Relaxed point defects in YBi3O6 (R-3)

Each is one defect in a periodic cell, named by the atoms that it adds and removes. Nearby atoms may have rearranged, and its site needn't be the most stable one. Unless it was free, the lattice is the bulk crystal's, which may come from another functional.

One interstitial H atom (Bi18HO36Y6, charge +1), loosely relaxed in r2SCAN:
61
Lattice="5.1894 -8.9883 0 -5.1894 -8.9883 0 0 0 -11.1256" pbc="T T T"
Y -5.167 -9.024 -11.044
O -1.362 -13.227 -10.618
O -0.412 -10.176 -10.56
O 1.843 -12.574 -10.45
Bi 0.821 -8.487 -9.749
Bi 1.732 -4.06 -9.737
Bi -2.555 -5.52 -9.619
O 3.504 -8.766 -9.517
O -4.073 -7.7 -9.475
O 0.617 -1.626 -9.545
Y 0.007 -12.005 -9.265
O 1.823 -6.12 -8.858
Bi -1.098 -15.812 -8.778
Bi 3.787 -11.054 -8.804
Bi -2.72 -9.208 -8.77
O -1.002 -7.551 -8.817
O -0.789 -4.405 -8.814
O 1.053 -10.35 -8.159
O 1.004 -13.682 -8.074
O -1.914 -12.106 -8.096
Y 0.025 -6.031 -7.449
O 4.176 -10.726 -6.759
O 4.191 -7.365 -6.752
O -3.252 -9.054 -6.738
Bi -2.437 -11.854 -6.067
Bi 1.412 -9.953 -6.117
O 0.857 -7.681 -6.125
O -1.851 -5.975 -6.118
Bi 1.064 -14.234 -6.036
O 1.021 -4.568 -6.034
Y 5.144 -9.038 -5.599
O -0.604 -10.433 -5.464
O -1.069 -13.288 -5.192
O 1.754 -12.34 -5.248
Bi -1.758 -8.001 -5.198
Bi -0.829 -3.579 -5.171
Bi 2.516 -6.574 -5.137
O -3.817 -7.762 -4.384
O 0.365 -1.884 -4.361
O 3.286 -8.55 -4.335
Y 0.068 -11.881 -3.803
O 1.7 -6.682 -3.083
O -1.424 -7.373 -3
O -0.581 -4.081 -2.96
O 0.977 -10.117 -2.711
O -1.629 -11.658 -2.311
Bi 2.474 -8.616 -2.302
Bi -3.473 -7.065 -2.338
Bi 0.733 -2.393 -2.295
O 0.69 -13.382 -2.234
Y -0.012 -5.998 -1.85
Bi -1.656 -13.722 -1.545
Bi -0.954 -9.575 -1.474
Bi 2.493 -12.552 -1.378
O 4.235 -10.381 -1.38
O -3.418 -8.991 -1.333
O 0.55 -7.881 -0.75
O -1.993 -5.547 -0.758
O 1.364 -4.534 -0.793
O -0.528 -15.949 -0.708
H -0.006 -15.309 -0.198

One interstitial H atom (Bi18HO36Y6, charge -1), loosely relaxed in r2SCAN:
61
Lattice="5.1894 -8.9883 0 -5.1894 -8.9883 0 0 0 -11.1256" pbc="T T T"
Y 5.156 -8.961 -11.089
H 2.004 -10.028 -10.829
O 1.692 -12.58 -10.59
O -1.386 -13.262 -10.526
O -0.632 -10.103 -10.452
Bi 1.134 -8.686 -9.847
O -4.073 -7.605 -9.665
Bi -2.577 -5.531 -9.709
Bi 1.774 -3.998 -9.689
O 0.495 -1.62 -9.651
O 3.529 -8.509 -9.516
Y -0.011 -11.969 -9.293
Bi -1.03 -15.595 -8.75
Bi 3.791 -11.126 -8.802
Bi -2.638 -9.048 -8.821
O -0.819 -4.348 -8.777
O 1.929 -5.944 -8.677
O -1.292 -7.33 -8.645
O 0.927 -13.648 -8.072
O -1.924 -11.931 -8.091
O 1.041 -10.347 -8.117
Y 0.028 -6.018 -7.459
O -3.223 -9.033 -6.772
O -0.948 -1.674 -6.793
O -0.851 -16.215 -6.738
Bi -2.449 -11.766 -6.068
Bi 1.412 -9.98 -6.065
Bi 1.046 -14.153 -6.036
O 0.81 -7.595 -6.011
O 1.01 -4.455 -6.04
O -1.719 -5.779 -5.904
Y -5.156 -8.987 -5.637
O -1.053 -13.302 -5.347
O 1.665 -12.191 -5.325
O -0.586 -10.367 -5.31
Bi -1.712 -7.886 -5.165
Bi 2.555 -6.507 -5.148
Bi -0.789 -3.563 -5.14
O 3.386 -8.468 -4.379
O -3.815 -7.656 -4.364
O 0.523 -1.804 -4.34
Y -0.042 -11.986 -3.736
O -1.392 -7.413 -3.008
O 1.953 -6.41 -3.01
O -0.434 -4.104 -3.017
O 0.844 -13.586 -2.486
O -1.866 -11.967 -2.489
O 0.96 -10.63 -2.304
Bi 2.76 -8.6 -2.29
Bi -3.556 -7.094 -2.273
Bi 0.841 -2.316 -2.29
Y 0.001 -6.007 -1.879
Bi -1.727 -13.949 -1.495
Bi 2.422 -12.461 -1.474
O 4.173 -10.309 -1.523
O -0.788 -16.405 -1.415
Bi -0.821 -9.595 -1.422
O -3.462 -9.127 -1.376
O 0.485 -7.935 -0.802
O -1.904 -5.536 -0.74
O 1.411 -4.741 -0.669

One interstitial H atom (Bi18HO36Y6, atomic moments summing to 0.9 μB), loosely relaxed in r2SCAN:
61
Lattice="5.1894 -8.9883 0 -5.1894 -8.9883 0 0 0 -11.1256" pbc="T T T"
Y -0.015 -17.926 -11.118
H 1.995 -10.055 -10.791
O 1.683 -12.644 -10.583
O -1.398 -13.251 -10.517
O -0.647 -10.118 -10.441
Bi 1.116 -8.699 -9.848
O -4.005 -7.5 -9.736
Bi -2.579 -5.538 -9.698
Bi 1.778 -3.983 -9.707
O 3.53 -8.485 -9.543
O 0.57 -1.489 -9.544
Y -0.01 -11.973 -9.279
Bi 3.813 -11.061 -8.801
Bi -2.682 -9.037 -8.838
O -0.875 -4.333 -8.813
Bi -1.084 -15.578 -8.738
O -1.365 -7.202 -8.734
O 1.917 -5.927 -8.696
O 1.049 -13.688 -8.11
O -1.909 -11.967 -8.086
O 1.062 -10.364 -8.116
Y 0.026 -5.987 -7.45
O 4.219 -10.654 -6.784
O -3.245 -8.953 -6.798
O -0.926 -16.229 -6.734
Bi -2.449 -11.802 -6.064
Bi 1.41 -9.978 -6.061
O 0.806 -7.599 -6.064
O 0.991 -4.431 -6.071
Bi 1.112 -14.182 -6.041
O -1.735 -5.795 -5.924
Y -5.165 -8.978 -5.631
O -1.061 -13.324 -5.363
O 1.672 -12.217 -5.33
O -0.579 -10.371 -5.295
Bi -1.714 -7.902 -5.155
Bi 2.556 -6.513 -5.152
Bi -0.799 -3.542 -5.127
O 3.375 -8.465 -4.383
O -3.811 -7.654 -4.362
O 0.49 -1.802 -4.333
Y -0.043 -12.015 -3.753
O -1.384 -7.411 -3
O 1.959 -6.445 -2.98
O -0.428 -4.118 -3.008
O 0.858 -13.606 -2.49
O -1.875 -12.005 -2.511
O 0.972 -10.704 -2.258
Bi 2.762 -8.59 -2.294
Bi -3.545 -7.093 -2.271
Bi 0.84 -2.344 -2.287
Y 0.009 -6.021 -1.86
O -0.769 -16.423 -1.456
Bi -1.722 -13.956 -1.493
Bi 2.398 -12.437 -1.477
O 4.185 -10.345 -1.452
Bi -0.83 -9.614 -1.417
O -3.426 -9.129 -1.355
O 0.493 -7.967 -0.797
O -1.897 -5.57 -0.662
O 1.412 -4.73 -0.67

One O vacancy (Bi18O35Y6, charge +2), loosely relaxed in r2SCAN:
59
Lattice="5.1894 -8.9883 0 -5.1894 -8.9883 0 0 0 -11.1256" pbc="T T T"
Y -4.98 -9.044 -10.939
O -1.376 -13.278 -10.44
O 1.807 -12.647 -10.394
O -0.723 -10.168 -10.396
O 0.693 -15.97 -10.199
O 0.584 -1.828 -9.778
Bi 0.946 -8.433 -9.714
Bi -2.764 -5.611 -9.697
Bi 1.5 -4.089 -9.682
O 3.71 -8.68 -9.512
Y 0.011 -11.989 -9.221
O 1.479 -6.324 -9.078
Bi -1.022 -15.624 -8.839
Bi 3.732 -11.106 -8.808
O -0.716 -4.328 -8.832
Bi -2.455 -9.441 -8.696
O -0.841 -7.974 -8.503
O 0.8 -13.84 -8.124
O 1.305 -10.527 -8.123
O -1.837 -11.437 -8.032
Y -0.105 -6.072 -7.445
O -0.289 -16.186 -6.859
O -0.988 -1.766 -6.747
O -3.077 -9.299 -6.618
O -1.975 -6.071 -6.227
Bi 0.915 -14.426 -6.055
Bi 1.497 -10 -6.046
O 0.725 -7.574 -5.955
O 1.048 -4.697 -6.011
Bi -2.379 -11.645 -5.933
Y -5.162 -9.019 -5.598
O -0.987 -13.245 -5.272
O -0.584 -10.421 -5.286
Bi -0.923 -3.538 -5.189
O 1.911 -12.08 -5.125
Bi -1.715 -7.973 -5.148
Bi 2.323 -6.376 -5.116
O 3.273 -8.688 -4.412
O 0.452 -1.933 -4.404
O -3.841 -7.698 -4.348
Y 0.132 -11.94 -3.745
O 1.658 -6.468 -3.103
O -1.521 -7.197 -2.972
O -0.673 -3.941 -2.855
O 1.219 -10.337 -2.494
Bi 2.618 -8.733 -2.407
O -1.683 -11.881 -2.278
Bi -3.495 -7.018 -2.252
Bi 0.738 -2.354 -2.33
O 0.808 -13.454 -2.237
Y -0.049 -5.962 -1.809
O 4.38 -9.936 -1.599
Bi -1.637 -13.762 -1.339
Bi 2.488 -12.509 -1.348
Bi -0.99 -9.564 -1.319
O -3.135 -8.893 -1.108
O -2.113 -5.574 -0.769
O 1.328 -4.51 -0.685
O 0.224 -7.824 -0.598

One O vacancy (Bi18O35Y6, charge +1, atomic moments summing to 0.6 μB), loosely relaxed in r2SCAN:
59
Lattice="5.1894 -8.9883 0 -5.1894 -8.9883 0 0 0 -11.1256" pbc="T T T"
Y -5.01 -9.062 -11.022
O 1.694 -12.696 -10.497
O -1.421 -13.429 -10.355
O -0.817 -10.207 -10.412
O 0.674 -16.012 -10.248
O 0.575 -1.88 -9.86
Bi 0.97 -8.425 -9.769
Bi -2.773 -5.591 -9.769
Bi 1.387 -4.008 -9.599
O 3.763 -8.804 -9.431
Y -0.034 -12.023 -9.268
O 1.474 -6.415 -9.051
Bi -1.005 -15.587 -8.89
O -0.696 -4.425 -8.912
Bi 3.649 -10.975 -8.792
Bi -2.464 -9.416 -8.682
O -0.756 -8.084 -8.436
O 0.624 -13.888 -8.164
O 1.351 -10.645 -8.114
O -1.815 -11.382 -7.996
Y -0.104 -6.099 -7.446
O -0.295 -16.149 -6.861
O 4.161 -10.629 -6.751
O -3.085 -9.277 -6.596
O -2.02 -6.11 -6.327
Bi 0.892 -14.458 -6.083
O 1.006 -4.616 -6.053
Bi 1.51 -9.984 -6.048
Bi -2.33 -11.594 -5.889
O 0.583 -7.425 -5.729
Y -5.157 -8.937 -5.571
O -1.02 -13.263 -5.23
O -0.536 -10.433 -5.197
Bi -0.867 -3.488 -5.196
O 1.939 -11.891 -5.129
Bi -1.701 -7.918 -5.128
Bi 2.317 -6.299 -5.059
O 3.326 -8.509 -4.401
O -3.904 -7.485 -4.39
O 0.47 -1.876 -4.416
Y 0.199 -12.028 -3.694
O -1.558 -7.033 -3.042
O 1.783 -6.193 -3.006
O -0.604 -3.944 -2.916
O 1.29 -13.622 -2.613
Bi 2.543 -8.697 -2.395
Bi -3.525 -6.842 -2.28
Bi 0.772 -2.333 -2.337
O -1.561 -11.961 -2.166
O 1.323 -10.746 -2.165
Y -0.088 -5.967 -1.788
O 4.333 -10.043 -1.632
Bi 2.618 -12.379 -1.397
Bi -1.823 -13.877 -1.268
Bi -1.056 -9.667 -1.321
O -3.163 -9.123 -1.148
O -2.078 -5.684 -0.71
O 0.225 -7.837 -0.614
O 1.286 -4.5 -0.616

One O vacancy (Bi18O35Y6), loosely relaxed in HSE06:
59
Lattice="5.1894 -8.9883 0 -5.1894 -8.9883 0 0 0 -11.1256" pbc="T T T"
Y -5.113 -9.051 -11.09
O 1.773 -12.639 -10.531
O -1.429 -13.376 -10.395
O -0.75 -10.167 -10.393
O 0.785 -16.181 -10.143
Bi -2.6 -5.528 -9.828
Bi 0.903 -8.345 -9.681
O 0.644 -1.662 -9.669
Bi 1.457 -4.139 -9.638
O 3.64 -8.797 -9.48
Y -0.007 -12.006 -9.295
O 1.563 -6.313 -8.973
O -0.691 -4.557 -9.049
Bi -0.873 -15.589 -8.905
Bi 3.693 -10.836 -8.735
Bi -2.551 -9.473 -8.735
O -0.858 -7.86 -8.511
O 0.595 -13.838 -8.168
O -1.813 -11.405 -8.035
O 1.312 -10.634 -8.048
Y -0.054 -6.024 -7.392
O -0.248 -16.122 -6.878
O 4.029 -10.412 -6.708
O -3.151 -9.402 -6.666
Bi 0.864 -14.346 -6.092
O -1.807 -5.869 -6.06
O 0.953 -4.419 -6.15
Bi -2.395 -11.563 -5.954
Bi 1.488 -10.102 -5.979
O 0.652 -7.396 -5.72
Y -5.109 -8.916 -5.572
O -0.996 -13.34 -5.308
O -0.593 -10.455 -5.173
O 1.782 -12.008 -5.087
Bi -1.619 -7.828 -5.125
Bi -0.805 -3.553 -5.119
Bi 2.435 -6.38 -5.014
O -3.805 -7.458 -4.426
O 0.549 -1.809 -4.363
O 3.557 -8.182 -4.325
Y -0.005 -12.101 -3.691
O -0.507 -4.118 -3.052
O -1.49 -7.206 -3.032
O 1.868 -6.242 -2.986
O 1.058 -13.72 -2.573
O -1.886 -12.073 -2.389
Bi 2.822 -8.514 -2.276
Bi -3.541 -6.975 -2.335
Bi 0.865 -2.27 -2.303
O 0.803 -10.974 -1.886
Y -0.06 -5.971 -1.862
Bi 2.441 -12.403 -1.482
O 4.194 -10.246 -1.537
O -3.455 -9.251 -1.457
Bi -1.806 -13.957 -1.324
Bi -0.859 -9.667 -1.317
O -2.006 -5.625 -0.753
O 0.299 -7.869 -0.608
O 1.317 -4.682 -0.588

One O vacancy (Bi18O35Y6, charge +2), loosely relaxed in HSE06:
59
Lattice="5.1894 -8.9883 0 -5.1894 -8.9883 0 0 0 -11.1256" pbc="T T T"
Y -4.926 -9.037 -10.932
O 1.688 -12.707 -10.463
O -1.475 -13.261 -10.375
O -0.752 -10.15 -10.355
O 0.648 -15.929 -10.231
O 0.493 -1.94 -9.899
Bi 0.924 -8.455 -9.683
Bi -2.849 -5.592 -9.724
Bi 1.48 -4.106 -9.591
O 3.79 -8.728 -9.5
Y -0.022 -11.998 -9.231
O 1.407 -6.353 -9.032
Bi -1.033 -15.677 -8.825
Bi 3.782 -11.148 -8.808
O -0.734 -4.31 -8.775
Bi -2.443 -9.419 -8.644
O -0.825 -8.038 -8.446
O 0.712 -13.844 -8.138
O 1.186 -10.472 -8.143
O -1.841 -11.393 -8.001
Y -0.163 -6.091 -7.425
O -0.275 -16.223 -6.907
O -0.84 -1.822 -6.761
O -3.058 -9.254 -6.59
O -2.029 -6.081 -6.245
Bi 0.909 -14.348 -6.079
Bi 1.401 -10.074 -6.083
O 0.891 -4.628 -5.999
Bi -2.35 -11.611 -5.909
O 0.632 -7.488 -5.851
Y -5.138 -8.958 -5.59
O 1.726 -12.147 -5.479
O -1.046 -13.238 -5.271
O -0.606 -10.443 -5.235
Bi -0.846 -3.482 -5.248
Bi -1.756 -7.907 -5.1
Bi 2.267 -6.376 -5.064
O 3.307 -8.536 -4.43
O 0.452 -1.903 -4.375
O -3.868 -7.657 -4.308
Y 0.162 -12.029 -3.754
O 1.674 -6.363 -3.055
O -1.568 -7.018 -3.004
O 1.313 -13.59 -2.668
O 1.482 -10.513 -2.725
O -0.617 -3.878 -2.67
Bi 2.663 -8.802 -2.459
Bi -3.516 -6.859 -2.265
Bi 0.771 -2.303 -2.333
O -1.532 -12.083 -2.212
Y -0.062 -5.981 -1.764
O 4.478 -9.853 -1.651
Bi 2.62 -12.492 -1.408
Bi -1.782 -13.883 -1.225
Bi -1.036 -9.562 -1.241
O -3.017 -8.87 -0.95
O -2.086 -5.555 -0.727
O 0.154 -7.853 -0.577
O 1.339 -4.573 -0.597

One O vacancy (Bi18O35Y6, charge +1, atomic moments summing to 0.6 μB), relaxed in HSE06:
59
Lattice="5.1894 -8.9883 0 -5.1894 -8.9883 0 0 0 -11.1256" pbc="T T T"
Y -4.976 -9.051 -11.021
O 1.639 -12.742 -10.536
O -1.465 -13.372 -10.36
O -0.759 -10.184 -10.373
O 0.658 -15.988 -10.233
O 0.52 -1.897 -9.879
Bi -2.794 -5.606 -9.786
Bi 0.929 -8.423 -9.747
Bi 1.384 -4.071 -9.602
O 3.809 -8.792 -9.434
Y -0.037 -12.031 -9.255
O 1.412 -6.383 -9.072
Bi -1.002 -15.632 -8.88
O -0.725 -4.388 -8.897
Bi 3.718 -11.004 -8.811
Bi -2.452 -9.426 -8.661
O -0.792 -8.062 -8.463
O 0.633 -13.888 -8.168
O 1.299 -10.668 -8.08
O -1.799 -11.375 -7.978
Y -0.135 -6.086 -7.438
O -0.255 -16.16 -6.89
O -0.933 -1.703 -6.777
O -3.064 -9.263 -6.601
O -2.053 -6.154 -6.363
Bi 0.891 -14.447 -6.115
Bi 1.462 -10.033 -6.063
O 0.958 -4.604 -6.07
Bi -2.289 -11.619 -5.89
O 0.619 -7.43 -5.804
Y -5.138 -8.937 -5.581
O -0.987 -13.255 -5.275
O -0.538 -10.459 -5.198
Bi -0.853 -3.467 -5.236
O 1.925 -11.909 -5.146
Bi -1.747 -7.913 -5.131
Bi 2.282 -6.329 -5.052
O 3.407 -8.4 -4.388
O -3.857 -7.548 -4.392
O 0.426 -1.869 -4.412
Y 0.202 -12.043 -3.678
O -1.566 -7.022 -3.044
O 1.729 -6.308 -3.011
O -0.549 -3.953 -2.902
O 1.318 -13.631 -2.61
Bi 2.626 -8.667 -2.418
Bi 0.746 -2.353 -2.367
Bi -3.51 -6.833 -2.257
O -1.59 -12.056 -2.215
O 1.313 -10.79 -2.155
Y -0.103 -5.97 -1.79
O 4.384 -9.988 -1.66
Bi 2.589 -12.371 -1.38
Bi -1.04 -9.625 -1.266
Bi -1.834 -13.899 -1.241
O -3.062 -8.983 -0.98
O -2.105 -5.717 -0.719
O 0.169 -7.849 -0.581
O 1.276 -4.54 -0.606

Pb in place of one Bi atom (Bi17O36PbY6, charge -1), relaxed in r2SCAN:
60
Lattice="5.1894 -8.9883 0 -5.1894 -8.9883 0 0 0 -11.1256" pbc="T T T"
Y 5.157 -8.999 -11.108
O -1.353 -13.316 -10.459
O 1.865 -12.433 -10.46
O -0.473 -10.15 -10.452
O 3.313 -8.955 -9.833
Bi 0.871 -8.34 -9.689
O -4 -7.718 -9.739
Bi -2.459 -5.607 -9.704
Bi 1.576 -4.085 -9.707
O 0.619 -1.592 -9.633
Y 0.003 -11.994 -9.229
Bi -2.758 -9.35 -8.866
O 1.677 -6.18 -8.924
O -0.707 -4.462 -8.915
Pb -0.896 -15.615 -8.847
Bi 3.572 -10.921 -8.848
O -1.097 -7.414 -8.824
O 1.293 -10.549 -8.076
O 0.699 -13.781 -8.047
O -1.866 -11.702 -8.03
Y -0.005 -6.001 -7.411
O 3.849 -10.286 -6.801
O -3.302 -9.348 -6.789
O -0.575 -16.007 -6.604
Bi 0.808 -14.32 -6.003
Bi -2.417 -11.572 -6.003
Bi 1.613 -10.063 -6.005
O 1.048 -4.576 -5.986
O 0.727 -7.555 -5.929
O -1.694 -5.811 -5.899
Y 0.005 -17.943 -5.592
O -1.029 -13.3 -5.205
O -0.658 -10.39 -5.2
O 1.787 -12.099 -5.116
Bi -1.587 -7.891 -5.102
Bi 2.452 -6.421 -5.107
Bi -0.844 -3.667 -5.136
O 3.314 -8.52 -4.374
O -3.816 -7.641 -4.352
O 0.452 -1.817 -4.381
Y 0.034 -11.956 -3.715
O -0.539 -4.182 -3.086
O -1.294 -7.433 -3.019
O 1.897 -6.444 -3.01
Bi 2.776 -8.54 -2.299
Bi -3.59 -7.149 -2.281
Bi 0.816 -2.301 -2.328
O 0.673 -13.551 -2.204
O -1.689 -11.786 -2.222
O 1.029 -10.576 -2.216
Y 0.007 -5.994 -1.847
O -0.651 -16.414 -1.529
O 4.172 -10.394 -1.512
O -3.509 -9.221 -1.522
Bi -1.597 -13.829 -1.4
Bi 2.426 -12.453 -1.392
Bi -0.798 -9.661 -1.386
O -1.877 -5.544 -0.67
O 1.316 -4.57 -0.669
O 0.55 -7.841 -0.638

Pb in place of one Bi atom (Bi17O36PbY6, charge +1), loosely relaxed in r2SCAN:
60
Lattice="5.1894 -8.9883 0 -5.1894 -8.9883 0 0 0 -11.1256" pbc="T T T"
O 1.832 -12.531 -10.46
O -0.573 -10.162 -10.463
O -1.227 -13.773 -10.355
O 0.917 -16.22 -9.833
Bi 0.778 -8.424 -9.777
Bi -2.457 -5.604 -9.718
Bi 1.599 -4.1 -9.71
O 3.543 -8.628 -9.573
O 0.68 -1.458 -9.595
Y -0.004 -12.038 -9.296
O -0.923 -7.337 -8.956
O -0.506 -4.369 -8.933
Pb -0.947 -15.574 -8.85
Bi 3.649 -10.808 -8.845
Bi -2.731 -9.51 -8.757
O 2.003 -6.094 -8.734
O 0.335 -13.857 -8.055
O -1.897 -11.471 -8.103
O 1.321 -10.653 -8.129
Y 0.066 -5.977 -7.407
O -0.61 -16.114 -6.783
O 3.891 -10.454 -6.78
O -3.34 -9.503 -6.722
Bi 0.751 -14.37 -6.014
Bi -2.463 -11.562 -5.969
Bi 1.55 -10.16 -6.034
O -1.653 -5.78 -5.951
O 0.654 -7.571 -5.902
O 1.039 -4.584 -5.911
Y 5.162 -9 -5.565
O 1.686 -12.196 -5.203
O -0.684 -10.442 -5.19
O -1.049 -13.439 -5.127
Bi -1.562 -7.864 -5.147
Bi 2.43 -6.451 -5.085
Bi -0.848 -3.714 -5.094
O 3.276 -8.591 -4.395
O -3.894 -7.555 -4.43
O 0.598 -1.828 -4.348
Y -0.004 -12.036 -3.686
O -1.316 -7.401 -3.077
O 1.925 -6.409 -2.996
O -0.538 -4.148 -3.006
Bi -3.585 -7.09 -2.354
Bi 2.75 -8.62 -2.314
Bi 0.826 -2.306 -2.277
O 0.74 -13.619 -2.246
O -1.695 -11.825 -2.153
O 1.036 -10.657 -2.21
Y -0.001 -6.025 -1.848
O -0.714 -16.373 -1.559
O 4.177 -10.302 -1.454
Bi -0.871 -9.724 -1.458
O -3.46 -9.174 -1.47
Bi -1.593 -14.015 -1.402
Bi 2.421 -12.462 -1.398
O 0.523 -7.897 -0.691
O -1.909 -5.627 -0.648
O 1.38 -4.731 -0.618
Y 0.036 -17.85 -0.02

Pb in place of one Bi atom (Bi47O96PbY16, atomic moments summing to 0.9 μB), relaxed in r2SCAN:
160
Lattice="10.3788 5.9922 7.4171 -10.3788 5.9922 7.4171 0 -11.9844 7.4171" pbc="T T T"
Y -0.008 -5.99 3.72
Y -5.16 2.989 3.718
Y 5.177 2.992 3.712
O -1.338 -1.371 4.363
O 1.853 -0.428 4.367
O -0.616 1.92 4.469
Bi 2.752 -2.548 5.113
Bi -3.602 -1.112 5.112
Bi 0.785 3.666 5.116
O 1.018 -4.61 5.206
O -4.501 1.417 5.212
O 3.477 3.189 5.215
Y -0.018 0.013 5.566
O -3.488 -3.189 5.928
O 4.497 -1.417 5.926
O -1.039 4.635 5.945
Bi -0.84 -3.674 6.014
Bi 3.588 1.115 6.02
Bi -2.762 2.56 6.036
O 0.523 -1.841 6.755
O -1.889 0.446 6.77
O 1.323 1.382 6.767
Y -5.191 -2.99 7.421
Y 5.174 -2.993 7.422
O -1.308 -7.473 8.116
O 1.861 -6.445 8.09
O -0.561 -4.155 8.082
O -6.522 1.605 8.088
O 3.859 1.594 8.092
O -3.313 2.538 8.121
O 7.057 2.546 8.094
O -5.742 4.848 8.089
O 4.666 4.847 8.09
Bi 2.738 -8.561 8.835
Bi -3.586 -7.089 8.836
Bi 0.821 -2.317 8.824
Bi -2.43 0.444 8.842
Bi 7.949 0.435 8.831
Bi -8.792 1.884 8.83
Bi 1.584 1.87 8.834
O 8.605 6.142 8.837
Bi 6.012 6.612 8.814
Bi -4.366 6.67 8.832
O 1.057 -10.602 8.879
O -4.51 -4.566 8.913
O 3.474 -2.801 8.921
O -4.175 -1.612 8.92
O 6.202 -1.617 8.915
O -9.725 4.436 8.903
O 0.683 4.423 8.92
O -1.709 6.193 8.922
Y -0.006 -5.995 9.279
Y -5.198 3.001 9.284
Y 5.182 2.983 9.285
O 4.499 -7.416 9.642
O -1.026 -1.385 9.648
O -8.679 -0.186 9.642
O 1.7 -0.203 9.645
O -0.68 1.576 9.642
O 9.687 1.579 9.642
O -6.225 7.604 9.64
O 4.193 7.625 9.63
Pb -0.92 -9.647 9.727
O -3.362 -9.146 9.713
Bi 3.593 -4.882 9.724
Bi -2.772 -3.424 9.729
Bi -6.03 -0.676 9.731
Bi 4.351 -0.683 9.734
Bi -1.594 4.12 9.729
Bi 8.783 4.105 9.71
Bi -7.981 5.57 9.712
Bi 2.414 5.555 9.732
O 0.526 -7.824 10.483
O -1.884 -5.537 10.463
O 1.319 -4.601 10.462
O -4.667 1.148 10.472
O 5.732 1.144 10.477
O 3.307 3.446 10.467
O -7.08 3.454 10.46
O -3.867 4.399 10.469
O 6.499 4.399 10.457
Y -0.007 -0.001 11.137
O -6.518 -4.391 11.795
O 3.866 -4.407 11.798
O -3.326 -3.434 11.799
O 7.06 -3.44 11.794
O 4.643 -1.153 11.808
O -5.748 -1.146 11.803
O -1.333 4.597 11.802
O 1.864 5.541 11.8
O -0.556 7.846 11.804
Bi 7.946 -5.56 12.528
Bi -2.43 -5.548 12.54
Bi -8.79 -4.111 12.53
Bi 1.588 -4.109 12.537
Bi -4.373 0.682 12.544
Bi 6.018 0.673 12.549
Bi 2.76 3.434 12.54
Bi -3.605 4.879 12.542
Bi 0.825 9.678 12.541
O -4.169 -7.598 12.63
O 6.203 -7.611 12.616
O -9.702 -1.578 12.62
O 0.673 -1.57 12.634
O -1.718 0.201 12.623
O 8.67 0.19 12.639
O 1.019 1.378 12.629
O -4.511 7.411 12.625
O 3.5 9.182 12.607
Y -5.2 -2.993 12.993
Y 5.188 -3.005 12.993
Y -0.007 5.998 12.99
O -8.688 -6.185 13.338
O -0.685 -4.408 13.348
O 9.684 -4.4 13.318
O -6.229 1.624 13.346
O 4.5 4.575 13.347
O -1.028 10.617 13.329
Bi -6.025 -6.664 13.431
Bi 4.341 -6.675 13.422
O 1.71 -6.164 13.372
Bi -1.6 -1.876 13.437
Bi 8.79 -1.904 13.436
Bi -7.966 -0.44 13.438
Bi 2.417 -0.442 13.441
O 4.162 1.618 13.35
Bi -0.838 2.319 13.435
O -3.493 2.802 13.352
Bi 3.594 7.111 13.432
Bi -2.775 8.552 13.435
O 5.733 -4.862 14.164
O -4.65 -4.843 14.176
O -7.081 -2.552 14.181
O 3.31 -2.556 14.178
O -3.875 -1.596 14.179
O 6.523 -1.62 14.187
O 0.539 4.147 14.175
O -1.881 6.444 14.178
O 1.324 7.392 14.175
Y 0.001 -5.978 14.847
Y 10.355 -5.957 14.834
O -1.332 -1.397 15.507
O 1.88 -0.455 15.514
O -0.546 1.851 15.507
Bi 0.823 3.677 16.248
O 1.027 -4.604 16.346
Bi 2.784 -2.563 16.254
Bi -3.611 -1.117 16.252
O -4.517 1.421 16.328
O 3.476 3.184 16.33
Y -0.003 -0.002 16.693
O 4.559 -1.439 17.035
Bi -0.835 -3.667 17.149
O -3.49 -3.194 17.06
Bi 3.598 1.119 17.14
Bi -2.775 2.556 17.139
O -1.031 4.617 17.057
O 0.54 -1.844 17.885
O -1.883 0.45 17.873
O 1.328 1.401 17.873

Zn in place of one Bi atom (Bi17O36Y6Zn, charge -1), loosely relaxed in r2SCAN:
60
Lattice="5.1894 -8.9883 0 -5.1894 -8.9883 0 0 0 -11.1256" pbc="T T T"
Y 5.139 -8.914 -11.12
O -1.4 -13.238 -10.542
O 1.801 -12.512 -10.501
O -0.448 -10.169 -10.486
Bi 1.704 -4.111 -9.761
Bi 0.888 -8.294 -9.703
Bi -2.608 -5.477 -9.681
O 3.498 -8.705 -9.557
O -4.111 -7.691 -9.551
O 0.58 -1.565 -9.622
Y -0.005 -11.984 -9.237
O 1.539 -6.155 -9.027
Bi 3.685 -10.949 -8.856
Bi -2.73 -9.296 -8.846
O -1.026 -7.551 -8.765
O -0.949 -4.354 -8.743
Zn -0.584 -16.544 -8.512
O 0.962 -13.682 -8.095
O -1.915 -11.82 -8.07
O 1.235 -10.491 -8.094
Y -0.083 -5.967 -7.444
O 4.03 -10.498 -6.793
O -3.253 -9.234 -6.786
O -0.459 -16.061 -6.737
Bi 0.881 -14.353 -6.113
O -1.89 -5.972 -6.063
Bi -2.406 -11.707 -6.031
Bi 1.531 -10.033 -6.041
O 1.075 -4.585 -6.011
O 0.674 -7.527 -5.943
Y -5.174 -8.976 -5.575
O -0.569 -10.452 -5.357
O -1.05 -13.29 -5.275
Bi 2.407 -6.403 -5.181
O 1.89 -12.058 -5.081
Bi -1.647 -7.943 -5.143
Bi -0.886 -3.542 -5.142
O 3.34 -8.491 -4.41
O -3.833 -7.685 -4.35
O 0.357 -1.84 -4.352
Y 0.054 -11.957 -3.761
O 1.839 -6.418 -3.1
O -1.379 -7.345 -3.033
O -0.603 -4.073 -3.037
O -1.73 -11.791 -2.357
Bi 2.738 -8.506 -2.352
O 0.664 -13.532 -2.259
O 0.973 -10.504 -2.314
Bi -3.558 -7.111 -2.301
Bi 0.766 -2.325 -2.27
Y -0.029 -5.962 -1.873
O -0.737 -16.385 -1.51
Bi -1.611 -13.817 -1.482
Bi 2.435 -12.468 -1.437
O 4.143 -10.369 -1.41
Bi -0.811 -9.635 -1.396
O -3.509 -9.133 -1.429
O 1.32 -4.516 -0.755
O 0.5 -7.81 -0.685
O -1.91 -5.454 -0.731
